Relaxed crystal structures

Pr2MgPtO6 (P21/c), relaxed in r2SCAN:
{"group": "P2_1/c", "cell": {"a": 5.521, "b": 5.68, "c": 9.609, "beta": 124.99}, "sites": [["Pr", "4e", 0.263, 0.0538, 0.7497], ["Mg", "2a", 0, 0, 0], ["Pt", "2d", 0.5, 0, 0.5], ["O", "4e", 0.1638, 0.0231, 0.2518], ["O", "4e", 0.2545, 0.7052, 0.0468], ["O", "4e", 0.3452, 0.2095, 0.0473]]}

LiPr2RuO6 (P21/c), relaxed in r2SCAN:
{"group": "P2_1/c", "cell": {"a": 5.473, "b": 5.721, "c": 9.527, "beta": 125.38}, "sites": [["Pr", "4e", 0.2623, 0.0617, 0.749], ["Li", "2a", 0, 0, 0], ["Ru", "2d", 0.5, 0, 0.5], ["O", "4e", 0.1712, 0.0232, 0.257], ["O", "4e", 0.2555, 0.6918, 0.0435], ["O", "4e", 0.3575, 0.216, 0.0468]]}

LiPr2OsO6 (P21/c), relaxed in r2SCAN:
{"group": "P2_1/c", "cell": {"a": 5.488, "b": 5.757, "c": 9.571, "beta": 125.42}, "sites": [["Pr", "4e", 0.2632, 0.0628, 0.7489], ["Li", "2a", 0, 0, 0], ["Os", "2d", 0.5, 0, 0.5], ["O", "4e", 0.1678, 0.0253, 0.2566], ["O", "4e", 0.2549, 0.691, 0.0447], ["O", "4e", 0.3609, 0.2152, 0.0484]]}

Pr2NiTiO6 (P21/c), relaxed in r2SCAN:
{"group": "P2_1/c", "cell": {"a": 5.488, "b": 5.602, "c": 9.541, "beta": 125.23}, "sites": [["Pr", "4e", 0.2598, 0.0478, 0.7491], ["Ni", "2a", 0, 0, 0], ["Ti", "2d", 0.5, 0, 0.5], ["O", "4e", 0.1746, 0.0202, 0.2563], ["O", "4e", 0.2589, 0.7032, 0.0424], ["O", "4e", 0.3424, 0.2165, 0.0445]]}

Pr2CuGaO6 (P21/c), relaxed in r2SCAN:
{"group": "P2_1/c", "cell": {"a": 5.478, "b": 5.488, "c": 9.491, "beta": 125.33}, "sites": [["Pr", "4e", 0.2582, 0.0371, 0.7497], ["Cu", "2a", 0, 0, 0], ["Ga", "2d", 0.5, 0, 0.5], ["O", "4e", 0.1764, 0.0124, 0.2509], ["O", "4e", 0.2596, 0.7168, 0.0402], ["O", "4e", 0.3229, 0.2191, 0.0405]]}

Pr2NiPtO6 (P21/c), relaxed in r2SCAN:
{"group": "P2_1/c", "cell": {"a": 5.48, "b": 5.721, "c": 9.577, "beta": 125.05}, "sites": [["Pr", "4e", 0.2654, 0.0619, 0.7494], ["Ni", "2a", 0, 0, 0], ["Pt", "2d", 0.5, 0, 0.5], ["O", "4e", 0.1581, 0.0233, 0.2501], ["O", "4e", 0.2491, 0.7018, 0.0478], ["O", "4e", 0.351, 0.2052, 0.0483]]}

Pr2PdTiO6 (P21/c), relaxed in r2SCAN:
{"group": "P2_1/c", "cell": {"a": 5.53, "b": 5.874, "c": 9.734, "beta": 125.51}, "sites": [["Pr", "4e", 0.2665, 0.0658, 0.7486], ["Pd", "2a", 0, 0, 0], ["Ti", "2d", 0.5, 0, 0.5], ["O", "4e", 0.1598, 0.0383, 0.2652], ["O", "4e", 0.259, 0.6805, 0.0483], ["O", "4e", 0.3819, 0.2181, 0.0584]]}

Pr2CuScO6 (P21/c), relaxed in r2SCAN:
{"group": "P2_1/c", "cell": {"a": 5.534, "b": 5.662, "c": 9.659, "beta": 125.33}, "sites": [["Pr", "4e", 0.2617, 0.0497, 0.7494], ["Cu", "2a", 0, 0, 0], ["Sc", "2d", 0.5, 0, 0.5], ["O", "4e", 0.1572, 0.0234, 0.2443], ["O", "4e", 0.2491, 0.7125, 0.0469], ["O", "4e", 0.3332, 0.2039, 0.0463]]}

TlPr2CuO6 (P21/c), relaxed in r2SCAN:
{"group": "P2_1/c", "cell": {"a": 5.591, "b": 5.925, "c": 9.803, "beta": 125.25}, "sites": [["Pr", "4e", 0.2695, 0.0663, 0.7504], ["Cu", "2a", 0, 0, 0], ["Tl", "2d", 0.5, 0, 0.5], ["O", "4e", 0.1256, 0.0396, 0.234], ["O", "4e", 0.2392, 0.7119, 0.0604], ["O", "4e", 0.3431, 0.1826, 0.0524]]}

Pr2FeIrO6 (P21/c), relaxed in r2SCAN:
{"group": "P2_1/c", "cell": {"a": 5.476, "b": 5.73, "c": 9.532, "beta": 124.61}, "sites": [["Pr", "4e", 0.2653, 0.0603, 0.7498], ["Fe", "2a", 0, 0, 0], ["Ir", "2d", 0.5, 0, 0.5], ["O", "4e", 0.1566, 0.0233, 0.2466], ["O", "4e", 0.2455, 0.7086, 0.0474], ["O", "4e", 0.3448, 0.2005, 0.0462]]}

Pr2MgReO6 (P21/c), relaxed in r2SCAN:
{"group": "P2_1/c", "cell": {"a": 5.537, "b": 5.704, "c": 9.66, "beta": 125.09}, "sites": [["Pr", "4e", 0.2623, 0.0522, 0.7494], ["Mg", "2a", 0, 0, 0], ["Re", "2d", 0.5, 0, 0.5], ["O", "4e", 0.1622, 0.0265, 0.2521], ["O", "4e", 0.2553, 0.704, 0.0476], ["O", "4e", 0.3468, 0.2094, 0.0483]]}

Pr2ScMoO6 (P21/c), relaxed in r2SCAN:
{"group": "P2_1/c", "cell": {"a": 5.602, "b": 5.844, "c": 9.816, "beta": 125.05}, "sites": [["Pr", "4e", 0.2647, 0.057, 0.7496], ["Mo", "2a", 0, 0, 0], ["Sc", "2d", 0.5, 0, 0.5], ["O", "4e", 0.1478, 0.0377, 0.251], ["O", "4e", 0.2518, 0.6998, 0.0523], ["O", "4e", 0.3571, 0.2042, 0.0553]]}

Pr2CuGaO6 (P21/c), relaxed in HSE06:
{"group": "P2_1/c", "cell": {"a": 5.452, "b": 5.507, "c": 9.459, "beta": 125.28}, "sites": [["Pr", "4e", 0.2594, 0.0423, 0.7498], ["Cu", "2a", 0, 0, 0], ["Ga", "2d", 0.5, 0, 0.5], ["O", "4e", 0.1742, 0.0152, 0.2504], ["O", "4e", 0.2561, 0.7141, 0.0411], ["O", "4e", 0.3268, 0.215, 0.0414]]}
